Relaxed point defects in CaLu2O4 (Pnma)

Each is one defect in a periodic cell, named by the atoms that it adds and removes. Nearby atoms may have rearranged, and its site needn't be the most stable one. Unless it was free, the lattice is the bulk crystal's, which may come from another functional.

One interstitial Fe atom (Ca12FeLu24O48, charge -2), loosely relaxed in r2SCAN:
85
Lattice="9.6922 0 0 0 9.8563 0 0 0 11.5486" pbc="T T T"
O 1.192 2.508 0.057
O 1.188 5.703 0.059
O 3.967 2.493 1.023
O 3.96 5.722 1.021
Lu 8.859 2.48 1.116
Lu 8.856 5.734 1.113
O 3.869 9.04 1.081
Lu 8.895 9.036 1.143
Ca 2.132 0.899 1.417
Lu 5.529 4.11 1.366
Ca 2.123 7.327 1.403
Lu 5.435 0.821 1.454
Lu 5.419 7.397 1.458
Ca 2.27 4.113 1.691
O 6.867 9.033 1.943
O 6.869 2.471 1.977
O 6.868 5.749 1.98
O 9.529 0.864 2.327
O 9.624 4.108 2.299
O 9.516 7.35 2.335
Fe 2.923 9.018 2.873
O 4.889 4.11 3.459
O 5.151 0.868 3.606
O 5.162 7.352 3.615
O 2.102 2.547 3.687
O 2.101 5.649 3.693
Ca 7.362 0.847 4.019
Ca 7.38 7.371 3.99
Ca 7.163 4.11 4.113
Lu 0.84 0.794 4.305
Lu 0.849 7.411 4.303
Lu 0.693 4.102 4.381
Lu 4.097 2.447 4.578
Lu 4.097 5.774 4.576
O 8.952 9.035 4.649
O 8.891 2.483 4.72
O 8.894 5.724 4.718
O 2.176 9.033 4.727
Lu 4.334 9.038 4.746
O 6.245 2.508 5.702
O 6.247 5.702 5.705
O 6.442 9.043 5.795
O 3.628 4.108 6.125
O 3.703 0.936 6.206
O 3.704 7.281 6.207
O 0.657 0.853 6.538
O 0.657 7.358 6.538
O 0.705 4.105 6.562
Lu 8.779 9.033 6.892
Lu 8.856 2.47 6.954
Lu 8.853 5.742 6.951
Lu 5.607 4.108 7.141
Lu 5.661 0.851 7.17
Lu 5.666 7.362 7.164
Ca 2.259 9.035 7.161
Ca 2.345 2.468 7.483
Ca 2.344 5.746 7.483
O 7.692 0.848 7.977
O 7.664 4.105 7.96
O 7.693 7.365 7.976
O 5.168 9.033 8.442
O 5.177 2.467 8.476
O 5.178 5.749 8.474
O 0.276 2.483 8.821
O 0.277 5.73 8.819
O 0.213 9.036 8.785
O 2.785 0.858 9.396
O 2.809 4.107 9.375
O 2.784 7.356 9.399
Ca 7.188 2.474 9.793
Ca 7.185 5.742 9.794
Ca 7.172 9.035 9.835
Lu 0.674 7.404 10.049
Lu 0.676 0.809 10.052
Lu 0.719 4.107 10.123
Lu 4.031 2.46 10.311
Lu 4.032 5.754 10.31
Lu 3.989 9.036 10.255
O 5.522 4.108 10.738
O 5.483 0.797 10.784
O 5.484 7.418 10.787
O 8.412 0.828 11.138
O 8.385 4.107 11.13
O 8.414 7.385 11.136
O 1.177 9.037 11.54

One interstitial Fe atom (Ca12FeLu24O48, charge -1, atomic moments summing to 1.1 μB), loosely relaxed in r2SCAN:
85
Lattice="9.6922 0 0 0 9.8563 0 0 0 11.5486" pbc="T T T"
O 1.2 2.503 0.057
O 1.182 5.688 0.051
O 3.977 2.483 1.021
O 3.976 5.715 1.005
Lu 8.882 2.469 1.13
Lu 8.86 5.725 1.122
O 3.901 9.027 1.096
Lu 8.898 9.033 1.135
Ca 2.118 7.295 1.346
Lu 5.477 0.817 1.444
Ca 2.167 0.934 1.377
Lu 5.536 4.098 1.363
Lu 5.462 7.376 1.425
Ca 2.282 4.12 1.694
O 6.882 9.032 1.949
O 6.89 2.462 2.002
O 6.872 5.746 2.01
O 9.636 0.834 2.311
O 9.636 4.103 2.306
O 9.553 7.359 2.312
Fe 2.982 8.857 2.861
O 4.877 4.13 3.451
O 5.097 0.873 3.59
O 5.069 7.439 3.575
O 2.104 2.511 3.695
O 2.095 5.651 3.702
Ca 7.309 7.379 4.027
Ca 7.311 0.855 4.059
Ca 7.171 4.115 4.096
Lu 0.789 7.374 4.307
Lu 0.8 0.817 4.354
Lu 0.699 4.097 4.385
Lu 4.103 2.481 4.589
Lu 4.097 5.802 4.571
O 2.164 9.002 4.555
O 8.892 2.466 4.722
O 8.877 5.718 4.72
O 8.929 9.037 4.66
Lu 4.343 9.095 4.821
O 6.234 2.506 5.692
O 6.211 5.738 5.671
O 6.411 9.058 5.796
O 3.623 4.126 6.117
O 3.69 0.929 6.207
O 3.694 7.327 6.205
O 0.669 0.846 6.543
O 0.664 7.36 6.532
O 0.703 4.102 6.561
Lu 8.785 9.033 6.909
Lu 8.856 2.473 6.965
Lu 8.865 5.744 6.958
Lu 5.609 4.119 7.128
Lu 5.658 0.87 7.203
Lu 5.654 7.372 7.183
Ca 2.248 9.021 7.266
Ca 2.347 2.477 7.492
Ca 2.347 5.745 7.479
O 7.663 4.112 7.943
O 7.695 0.842 7.988
O 7.694 7.374 7.974
O 5.147 9.043 8.448
O 5.168 2.492 8.471
O 5.175 5.746 8.465
O 0.28 2.483 8.817
O 0.278 5.726 8.819
O 0.281 9.031 8.759
O 2.786 0.858 9.417
O 2.806 4.107 9.374
O 2.783 7.36 9.395
Ca 7.188 2.481 9.805
Ca 7.189 5.736 9.79
Ca 7.135 9.035 9.857
Lu 0.665 0.812 10.049
Lu 0.668 7.397 10.05
Lu 0.718 4.102 10.124
Lu 4.033 2.471 10.307
Lu 4.031 5.744 10.298
Lu 3.977 9.034 10.265
O 5.534 4.108 10.737
O 5.485 0.797 10.782
O 5.489 7.418 10.772
O 8.41 0.825 11.146
O 8.388 4.095 11.147
O 8.411 7.385 11.141
O 1.197 9.045 11.531

One interstitial Fe atom (Ca12FeLu24O48, charge +1, atomic moments summing to 2.9 μB), loosely relaxed in r2SCAN:
85
Lattice="9.6922 0 0 0 9.8563 0 0 0 11.5486" pbc="T T T"
O 1.319 2.455 0.247
O 1.306 5.756 0.249
O 1.105 9.053 0.222
O 3.663 8.94 0.782
O 4.257 2.393 0.904
O 4.222 5.775 0.908
Lu 6.063 1.007 1.03
Lu 5.954 7.23 1.083
Lu 9.038 2.505 1.341
Lu 5.655 4.101 1.305
Lu 9.014 5.722 1.335
Lu 8.958 9.031 1.364
Ca 2.334 0.837 1.686
Ca 2.353 7.306 1.722
Ca 2.465 4.087 1.777
O 7.031 2.559 2.209
O 7.006 5.679 2.206
Fe 4.753 9.102 2.219
O 6.934 9.054 2.18
O 9.671 0.827 2.504
O 0.059 4.116 2.519
O 9.645 7.385 2.519
O 4.677 4.106 3.227
O 4.881 7.444 3.28
O 4.943 0.79 3.358
O 2.122 2.442 3.662
O 2.12 5.773 3.669
O 2.097 9.036 3.752
Ca 7.234 0.829 4.105
Ca 7.331 4.111 4.09
Ca 7.239 7.397 4.092
Lu 0.8 0.827 4.516
Lu 4.155 2.459 4.473
Lu 0.867 4.111 4.543
Lu 4.156 5.764 4.46
Lu 0.798 7.393 4.521
Lu 4.047 9.036 4.726
O 8.998 2.491 4.878
O 8.994 5.729 4.885
O 8.953 9.038 4.864
O 6.143 2.471 5.548
O 6.137 5.755 5.531
O 6.137 9.029 5.598
O 3.562 4.114 5.95
O 3.545 0.858 6.028
O 3.548 7.354 6.02
O 0.746 0.817 6.759
O 0.782 4.108 6.78
O 0.747 7.405 6.759
Lu 5.582 4.11 7.031
Lu 5.589 0.838 7.087
Lu 8.931 2.469 7.089
Lu 8.933 5.748 7.098
Lu 5.59 7.374 7.08
Lu 8.889 9.038 7.071
Ca 2.491 2.476 7.486
Ca 2.493 5.749 7.482
Ca 2.4 9.038 7.55
O 7.604 0.831 7.892
O 7.6 4.111 7.879
O 7.603 7.386 7.895
O 4.857 2.487 8.231
O 4.853 5.73 8.23
O 4.81 9.031 8.175
O 9.648 9.035 9.137
O 9.658 2.471 9.151
O 9.664 5.753 9.154
O 2.7 7.392 9.449
O 2.701 0.818 9.457
O 2.752 4.103 9.465
Ca 7.32 2.516 9.794
Ca 7.317 5.718 9.815
Ca 7.3 9.027 9.798
Lu 4.044 5.745 10.249
Lu 4.05 9.029 10.201
Lu 0.698 0.821 10.288
Lu 4.049 2.462 10.253
Lu 0.734 4.112 10.29
Lu 0.702 7.399 10.305
O 5.589 0.789 10.488
O 5.588 7.41 10.508
O 5.611 4.105 10.608
O 8.425 4.109 11.372
O 8.209 0.87 11.466
O 8.231 7.357 11.455

One interstitial Fe atom (Ca12FeLu24O48, charge +3, atomic moments summing to 4.8 μB), loosely relaxed in r2SCAN:
85
Lattice="9.6922 0 0 0 9.8563 0 0 0 11.5486" pbc="T T T"
O 1.299 2.447 0.335
O 1.299 5.768 0.335
O 1.289 9.036 0.368
O 4.272 2.336 0.827
O 4.271 5.88 0.827
O 4.386 9.034 0.831
Lu 6.037 1.005 0.879
Lu 6.037 7.209 0.878
Lu 5.6 4.108 1.306
Lu 8.998 2.498 1.362
Lu 8.997 5.717 1.362
Lu 9.035 9.036 1.381
Ca 2.516 0.901 1.733
Ca 2.515 7.314 1.733
Ca 2.397 4.108 1.807
O 6.87 9.036 2.112
O 6.932 2.517 2.158
O 6.932 5.699 2.159
O 9.419 0.827 2.631
O 9.585 4.108 2.607
O 9.418 7.388 2.632
Fe 5.047 9.036 2.566
O 4.498 4.108 3.148
O 4.615 0.756 3.28
O 4.615 7.46 3.281
O 2.058 2.435 3.618
O 2.058 5.78 3.617
O 2.064 9.036 3.669
Ca 7.328 0.876 4.109
Ca 7.37 4.107 4.062
Ca 7.328 7.339 4.108
Lu 0.78 0.831 4.523
Lu 4.079 2.492 4.49
Lu 4.078 5.723 4.49
Lu 0.78 7.385 4.523
Lu 0.841 4.107 4.572
O 8.981 2.491 4.926
O 8.981 5.724 4.925
Lu 3.853 9.036 4.912
O 8.927 9.036 4.911
O 6.092 2.458 5.465
O 6.092 5.756 5.465
O 6.014 9.037 5.465
O 3.523 4.108 5.922
O 3.477 0.917 6.033
O 3.477 7.299 6.033
O 0.755 0.811 6.767
O 0.79 4.108 6.801
O 0.754 7.404 6.767
Lu 5.596 0.849 7.049
Lu 5.609 4.108 6.988
Lu 5.596 7.367 7.049
Lu 8.965 2.463 7.12
Lu 8.965 5.751 7.119
Lu 8.925 9.035 7.084
Ca 2.477 2.483 7.497
Ca 2.477 5.734 7.497
Ca 2.298 9.037 7.683
O 7.608 0.818 7.853
O 7.606 4.108 7.878
O 7.608 7.396 7.852
O 4.736 9.036 8.082
O 4.835 2.499 8.156
O 4.835 5.716 8.156
O 0.012 2.444 9.192
O 0.012 5.77 9.192
O 0.054 9.035 9.18
O 2.737 0.805 9.516
O 2.755 4.107 9.486
O 2.738 7.409 9.516
Ca 7.364 2.526 9.776
Ca 7.364 5.69 9.776
Ca 7.409 9.036 9.761
Lu 4.145 9.036 10.126
Lu 4.089 2.485 10.184
Lu 4.09 5.729 10.184
O 5.674 0.823 10.349
Lu 0.743 4.107 10.331
O 5.674 7.391 10.348
Lu 0.755 0.83 10.367
Lu 0.756 7.384 10.368
O 5.634 4.107 10.599
O 8.436 4.108 11.382
O 8.227 0.831 11.479
O 8.228 7.385 11.479

One interstitial Co atom (Ca12CoLu24O48, charge +3, atomic moments summing to 3.8 μB), loosely relaxed in r2SCAN:
85
Lattice="9.6922 0 0 0 9.8563 0 0 0 11.5486" pbc="T T T"
O 1.291 2.45 0.331
O 1.291 5.765 0.331
O 1.273 9.036 0.369
O 4.251 2.353 0.83
O 4.25 5.862 0.83
Lu 5.992 0.982 0.922
Lu 5.991 7.234 0.922
O 4.378 9.035 0.874
Lu 5.614 4.107 1.292
Lu 8.991 2.494 1.361
Lu 8.991 5.722 1.361
Lu 9.013 9.036 1.382
Ca 2.509 0.887 1.712
Ca 2.507 7.33 1.712
Ca 2.415 4.109 1.788
O 6.854 9.036 2.135
O 6.93 2.513 2.155
O 6.93 5.704 2.155
O 9.422 0.826 2.632
O 9.577 4.108 2.604
O 9.422 7.389 2.631
Co 5.024 9.035 2.67
O 4.687 0.802 3.204
O 4.526 4.108 3.15
O 4.688 7.413 3.207
O 2.074 2.43 3.614
O 2.074 5.786 3.614
O 2.095 9.036 3.652
Ca 7.339 0.872 4.094
Ca 7.367 4.108 4.056
Ca 7.338 7.343 4.094
Lu 0.781 0.834 4.52
Lu 4.094 2.5 4.481
Lu 4.093 5.714 4.482
Lu 0.781 7.382 4.519
Lu 0.84 4.107 4.557
O 8.988 2.489 4.923
O 8.989 5.727 4.922
Lu 3.844 9.035 4.931
O 8.938 9.036 4.913
O 5.996 9.036 5.443
O 6.096 2.455 5.467
O 6.096 5.76 5.467
O 3.527 4.107 5.909
O 3.479 0.919 6.018
O 3.479 7.296 6.018
O 0.763 0.812 6.766
O 0.792 4.107 6.793
O 0.763 7.402 6.766
Lu 5.612 4.107 6.992
Lu 5.598 0.85 7.051
Lu 8.962 2.461 7.117
Lu 8.962 5.752 7.117
Lu 5.598 7.365 7.051
Lu 8.934 9.035 7.087
Ca 2.471 2.483 7.498
Ca 2.472 5.734 7.498
Ca 2.296 9.037 7.713
O 7.607 0.811 7.851
O 7.607 4.107 7.873
O 7.607 7.403 7.85
O 4.826 5.72 8.15
O 4.737 9.036 8.091
O 4.825 2.495 8.15
O 0.006 2.445 9.189
O 0.007 5.769 9.188
O 0.062 9.035 9.173
O 2.735 0.802 9.528
O 2.751 4.108 9.481
O 2.736 7.413 9.528
Ca 7.361 2.519 9.794
Ca 7.361 5.697 9.794
Ca 7.405 9.036 9.775
Lu 4.084 2.484 10.185
Lu 4.084 5.731 10.184
Lu 4.146 9.036 10.153
Lu 0.74 4.108 10.328
Lu 0.746 0.834 10.37
O 5.664 0.823 10.373
Lu 0.747 7.38 10.37
O 5.665 7.391 10.373
O 5.63 4.108 10.589
O 8.427 4.108 11.382
O 8.238 0.824 11.474
O 8.238 7.391 11.473

One interstitial Co atom (Ca12CoLu24O48, charge +1, atomic moments summing to 2 μB), loosely relaxed in r2SCAN:
85
Lattice="9.6922 0 0 0 9.8563 0 0 0 11.5486" pbc="T T T"
O 1.248 2.455 0.167
O 1.245 5.759 0.167
O 1.265 9.035 0.178
O 4 2.483 1.001
O 3.997 5.724 1.002
O 3.956 9.032 1.047
Lu 8.894 2.465 1.205
Lu 8.892 5.748 1.205
Lu 9.006 9.035 1.266
Lu 5.559 4.102 1.362
Lu 5.454 0.868 1.468
Lu 5.449 7.337 1.472
Ca 2.292 0.826 1.674
Ca 2.309 4.105 1.703
Ca 2.287 7.384 1.671
O 6.897 9.033 2.007
O 6.89 2.461 2.097
O 6.889 5.747 2.098
O 9.677 0.856 2.371
O 9.621 4.107 2.37
O 9.676 7.357 2.372
O 4.8 4.107 3.409
O 4.822 0.824 3.491
O 4.823 7.388 3.495
O 2.071 2.483 3.694
O 2.071 5.731 3.693
O 2.066 9.035 3.689
Ca 7.175 0.844 4.112
Ca 7.16 4.107 4.093
Ca 7.176 7.37 4.11
Lu 0.755 0.845 4.402
Lu 0.702 4.107 4.417
Lu 0.755 7.37 4.402
Lu 4.065 2.482 4.601
Lu 4.064 5.729 4.602
Lu 4.054 9.035 4.608
O 8.907 9.036 4.693
O 8.89 2.46 4.783
O 8.889 5.754 4.783
O 6.124 2.484 5.612
O 6.125 5.729 5.612
O 6.139 9.035 5.592
O 3.571 0.824 6.129
O 3.586 4.106 6.141
O 3.571 7.389 6.13
O 0.743 0.819 6.595
O 0.741 4.108 6.617
O 0.742 7.395 6.595
Lu 8.972 9.035 6.853
Lu 8.908 2.477 7.016
Lu 8.906 5.736 7.016
Lu 5.587 0.824 7.094
Lu 5.6 4.107 7.139
Lu 5.588 7.389 7.094
Ca 2.366 2.464 7.52
Ca 2.365 5.751 7.52
Ca 2.388 9.036 7.543
O 7.683 0.815 7.771
O 7.684 7.401 7.774
O 7.66 4.107 7.92
O 5.14 2.441 8.428
O 5.141 5.771 8.428
O 5.157 9.034 8.397
O 0.222 2.451 8.946
O 0.223 5.763 8.946
O 0.206 9.036 8.911
Ca 7.59 9.042 9.346
O 2.816 0.811 9.426
O 2.808 4.105 9.439
O 2.813 7.399 9.426
Ca 7.219 2.471 9.813
Ca 7.218 5.747 9.811
Lu 0.762 0.822 10.215
Lu 0.73 4.107 10.212
Lu 0.76 7.393 10.214
Lu 4.053 2.467 10.305
Lu 4.053 5.742 10.305
Lu 4.099 9.032 10.3
O 5.562 4.105 10.716
O 5.589 0.792 10.799
O 5.585 7.41 10.799
O 8.402 0.762 11.201
O 8.406 4.107 11.221
O 8.398 7.451 11.201
Co 6.695 9.02 11.469

One interstitial Co atom (Ca12CoLu24O48, charge -1), loosely relaxed in r2SCAN:
85
Lattice="9.6922 0 0 0 9.8563 0 0 0 11.5486" pbc="T T T"
O 1.195 2.509 0.056
O 1.191 5.704 0.056
O 3.971 2.489 1.019
O 3.968 5.725 1.018
Lu 8.867 2.477 1.128
Lu 8.866 5.737 1.127
O 3.892 9.035 1.056
Lu 8.886 9.036 1.135
Lu 5.453 0.824 1.443
Ca 2.139 0.923 1.381
Lu 5.537 4.107 1.366
Ca 2.136 7.294 1.374
Lu 5.447 7.39 1.445
Ca 2.283 4.11 1.689
O 6.878 2.464 2
O 6.878 5.751 2.001
O 6.871 9.034 1.964
O 9.598 0.843 2.311
O 9.64 4.108 2.305
O 9.589 7.372 2.317
Co 2.966 9.028 2.799
O 4.882 4.108 3.456
O 5.088 0.849 3.592
O 5.093 7.366 3.596
O 2.104 2.528 3.705
O 2.103 5.683 3.705
Ca 7.308 0.847 4.046
Ca 7.319 7.373 4.03
Ca 7.169 4.109 4.105
Lu 0.801 0.825 4.332
Lu 0.805 7.391 4.331
Lu 0.702 4.107 4.385
O 2.17 9.038 4.527
Lu 4.104 2.455 4.594
Lu 4.104 5.76 4.593
O 8.888 2.479 4.72
O 8.889 5.735 4.72
O 8.931 9.037 4.662
Lu 4.332 9.035 4.771
O 6.231 2.497 5.691
O 6.231 5.714 5.692
O 6.39 9.039 5.779
O 3.624 4.107 6.13
O 3.693 0.898 6.201
O 3.692 7.317 6.2
O 0.671 0.846 6.538
O 0.671 7.368 6.538
O 0.705 4.106 6.561
Lu 8.801 9.035 6.909
Lu 8.86 2.471 6.961
Lu 8.86 5.742 6.96
Lu 5.611 4.106 7.141
Lu 5.655 0.854 7.187
Lu 5.657 7.36 7.181
Ca 2.271 9.036 7.275
Ca 2.343 2.47 7.485
Ca 2.342 5.746 7.485
O 7.694 0.838 7.975
O 7.667 4.106 7.951
O 7.695 7.376 7.973
O 5.157 9.033 8.443
O 5.174 2.473 8.472
O 5.174 5.741 8.47
O 0.275 2.483 8.821
O 0.279 5.731 8.819
O 0.263 9.035 8.774
O 2.785 0.848 9.399
O 2.805 4.106 9.374
O 2.784 7.365 9.401
Ca 7.186 2.476 9.803
Ca 7.182 5.74 9.804
Ca 7.155 9.035 9.838
Lu 0.67 0.814 10.053
Lu 0.716 4.107 10.122
Lu 0.669 7.399 10.052
Lu 4.031 2.467 10.305
Lu 4.031 5.746 10.304
Lu 3.993 9.034 10.264
O 5.526 4.107 10.739
O 5.489 0.802 10.779
O 5.49 7.41 10.78
O 8.412 0.826 11.144
O 8.39 4.107 11.149
O 8.412 7.387 11.143
O 1.187 9.036 11.546

One interstitial Co atom (Ca12CoLu24O48, atomic moments summing to 1 μB), loosely relaxed in r2SCAN:
85
Lattice="9.6922 0 0 0 9.8563 0 0 0 11.5486" pbc="T T T"
O 1.23 9.028 0.041
O 1.252 2.465 0.103
O 1.182 5.666 0.068
O 4.009 2.46 1.017
O 4.001 5.712 0.97
O 4 9.022 0.996
Lu 8.908 2.454 1.17
Lu 8.875 5.72 1.156
Lu 8.911 9.026 1.163
Lu 5.55 4.091 1.349
Ca 2.149 7.23 1.308
Lu 5.539 0.812 1.409
Lu 5.524 7.368 1.357
Ca 2.231 0.9 1.489
Ca 2.305 4.091 1.701
O 6.909 2.458 2.04
O 6.904 9.016 2
O 6.886 5.744 2.054
O 0.012 0.804 2.322
O 9.645 4.097 2.334
O 9.658 7.368 2.309
Co 3.226 8.643 2.786
O 4.84 4.147 3.418
O 4.989 0.862 3.539
O 4.91 7.514 3.464
O 2.086 2.477 3.682
O 2.073 5.672 3.71
Ca 7.226 0.876 4.104
Ca 7.17 4.143 4.073
Ca 7.228 7.418 4.055
O 2.129 9.085 4.211
Lu 0.769 7.382 4.346
Lu 0.723 0.849 4.408
Lu 0.705 4.103 4.399
Lu 4.081 5.821 4.548
Lu 4.088 2.51 4.575
O 8.87 2.475 4.747
O 8.88 5.746 4.731
O 8.898 9.038 4.696
Lu 4.269 9.14 4.865
O 6.159 5.782 5.61
O 6.181 2.498 5.654
O 6.319 9.064 5.747
O 3.602 4.151 6.094
O 3.642 0.932 6.206
O 3.651 7.387 6.173
O 0.675 0.831 6.586
O 0.707 4.104 6.579
O 0.692 7.39 6.56
Lu 8.809 9.038 6.939
Lu 8.861 2.482 6.994
Lu 8.882 5.754 6.97
Lu 5.597 4.128 7.098
Lu 5.635 0.883 7.212
Lu 5.637 7.379 7.172
Ca 2.268 9.047 7.439
Ca 2.345 2.489 7.503
Ca 2.355 5.753 7.478
O 7.652 4.128 7.909
O 7.674 0.841 7.965
O 7.681 7.379 7.953
O 5.143 2.516 8.447
O 5.144 5.744 8.423
O 5.13 9.047 8.422
O 0.261 5.718 8.85
O 0.247 9.035 8.823
O 0.249 2.464 8.863
O 2.789 0.829 9.398
O 2.797 4.095 9.381
O 2.776 7.372 9.413
Ca 7.194 2.479 9.818
Ca 7.196 5.733 9.783
Ca 7.173 9.037 9.834
Lu 0.691 0.812 10.114
Lu 0.661 7.385 10.079
Lu 0.721 4.089 10.151
Lu 4.033 2.459 10.304
Lu 4.041 5.728 10.271
Lu 4.014 9.028 10.268
O 5.523 0.812 10.745
O 5.543 4.1 10.721
O 5.528 7.391 10.714
O 8.418 0.816 11.188
O 8.398 4.081 11.188
O 8.409 7.379 11.175

One interstitial Co atom (Ca12CoLu24O48, charge +2, atomic moments summing to 2.9 μB), loosely relaxed in r2SCAN:
85
Lattice="9.6922 0 0 0 9.8563 0 0 0 11.5486" pbc="T T T"
O 1.303 2.447 0.291
O 1.302 5.767 0.292
O 1.212 9.036 0.308
O 4.114 9.034 0.816
O 4.225 2.371 0.88
O 4.224 5.844 0.88
Lu 5.978 0.989 1.001
Lu 5.976 7.226 1
Lu 9.007 2.496 1.337
Lu 5.613 4.108 1.309
Lu 9.007 5.719 1.337
Lu 8.964 9.035 1.35
Ca 2.435 0.873 1.695
Ca 2.435 7.342 1.695
Ca 2.431 4.108 1.791
O 6.965 2.536 2.146
O 6.964 5.679 2.145
O 6.832 9.036 2.064
Co 4.829 9.035 2.5
O 9.514 0.821 2.565
O 9.646 4.107 2.563
O 9.51 7.393 2.567
O 4.578 4.108 3.192
O 4.861 0.806 3.329
O 4.861 7.409 3.331
O 2.092 2.431 3.627
O 2.092 5.786 3.625
O 2.131 9.036 3.668
Ca 7.248 0.846 4.089
Ca 7.362 4.108 4.069
Ca 7.249 7.369 4.089
Lu 0.781 0.826 4.502
Lu 4.114 2.475 4.487
Lu 0.857 4.108 4.55
Lu 4.114 5.74 4.488
Lu 0.781 7.391 4.502
O 8.991 2.49 4.895
O 8.991 5.726 4.895
Lu 3.974 9.036 4.862
O 8.94 9.037 4.872
O 6.123 2.465 5.511
O 6.123 5.75 5.51
O 6.099 9.036 5.571
O 3.536 4.108 5.938
O 3.513 0.887 6.041
O 3.513 7.329 6.041
O 0.747 0.808 6.747
O 0.747 7.407 6.747
O 0.785 4.108 6.782
Lu 5.594 4.108 7.007
Lu 5.6 0.85 7.085
Lu 8.949 2.464 7.102
Lu 8.948 5.749 7.102
Lu 5.6 7.366 7.084
Lu 8.898 9.035 7.066
Ca 2.482 2.477 7.494
Ca 2.481 5.74 7.494
Ca 2.332 9.036 7.629
O 7.61 0.826 7.888
O 7.602 4.108 7.879
O 7.611 7.388 7.887
O 4.782 9.035 8.137
O 4.839 2.498 8.199
O 4.839 5.718 8.198
O 0.023 9.036 9.144
O 0.005 2.457 9.161
O 0.007 5.758 9.161
O 2.724 0.811 9.491
O 2.756 4.107 9.48
O 2.725 7.403 9.491
Ca 7.345 2.513 9.798
Ca 7.345 5.703 9.798
Ca 7.359 9.036 9.787
Lu 4.069 2.477 10.223
Lu 4.07 5.738 10.223
Lu 4.104 9.036 10.163
Lu 0.728 0.826 10.325
Lu 0.741 4.107 10.31
Lu 0.728 7.388 10.325
O 5.636 0.818 10.439
O 5.638 7.396 10.439
O 5.617 4.107 10.617
O 8.239 0.848 11.449
O 8.436 4.107 11.362
O 8.241 7.366 11.447
